Relaxed crystal structures

TiO2 (C2/m), relaxed in r2SCAN+U:
{"group": "I2/m", "cell": {"a": 10.885, "b": 3.74, "c": 10.438, "beta": 92.55}, "sites": [["Ti", "4i", 0.8131, 0, 0.38], ["Ti", "4i", 0.908, 0, 0.0955], ["Ti", "4i", 0.1388, 0, 0.277], ["O", "4i", 0.9569, 0, 0.2809], ["O", "4i", 0.0819, 0, 0.0891], ["O", "4i", 0.1392, 0, 0.4575], ["O", "4i", 0.7312, 0, 0.1547], ["O", "4i", 0.6327, 0, 0.4066], ["O", "4i", 0.3206, 0, 0.2356]]}

TiO2 (C2/m), relaxed in r2SCAN+U:
{"group": "I2/m", "cell": {"a": 12.528, "b": 3.735, "c": 13.266, "beta": 110.22}, "sites": [["Ti", "4i", 0.9236, 0, 0.0589], ["Ti", "4i", 0.1509, 0, 0.2537], ["Ti", "4i", 0.8553, 0, 0.2646], ["Ti", "4i", 0.7786, 0, 0.4594], ["O", "4i", 0.9833, 0, 0.2203], ["O", "4i", 0.082, 0, 0.0877], ["O", "4i", 0.1659, 0, 0.3982], ["O", "4i", 0.7663, 0, 0.0776], ["O", "4i", 0.6145, 0, 0.4492], ["O", "4i", 0.3136, 0, 0.2517], ["O", "4i", 0.8996, 0, 0.406], ["O", "4i", 0.69, 0, 0.2687]]}

TiO2 (C2/m), relaxed in r2SCANh:
{"group": "I2/m", "cell": {"a": 12.465, "b": 3.715, "c": 13.21, "beta": 110.15}, "sites": [["Ti", "4i", 0.9239, 0, 0.059], ["Ti", "4i", 0.1508, 0, 0.2539], ["Ti", "4i", 0.8554, 0, 0.2649], ["Ti", "4i", 0.7784, 0, 0.4594], ["O", "4i", 0.9835, 0, 0.2207], ["O", "4i", 0.0821, 0, 0.0876], ["O", "4i", 0.1662, 0, 0.3984], ["O", "4i", 0.7664, 0, 0.0774], ["O", "4i", 0.6141, 0, 0.449], ["O", "4i", 0.3139, 0, 0.2517], ["O", "4i", 0.8995, 0, 0.406], ["O", "4i", 0.6897, 0, 0.2684]]}

TiO2 (C2/m), relaxed in r2SCAN+U:
{"group": "I2/m", "cell": {"a": 11.23, "b": 3.753, "c": 14.21, "beta": 110.18}, "sites": [["Ti", "4i", 0.8077, 0, 0.3588], ["Ti", "4i", 0.9215, 0, 0.1808], ["Ti", "4i", 0.1464, 0, 0.378], ["Ti", "4i", 0.1254, 0, 0.0942], ["O", "4i", 0.9624, 0, 0.3294], ["O", "4i", 0.101, 0, 0.2232], ["O", "4i", 0.1461, 0, 0.5098], ["O", "4i", 0.7358, 0, 0.1772], ["O", "4i", 0.6213, 0, 0.3298], ["O", "4i", 0.3345, 0, 0.3997], ["O", "4i", 0.9361, 0, 0.0524], ["O", "4i", 0.3131, 0, 0.1206]]}
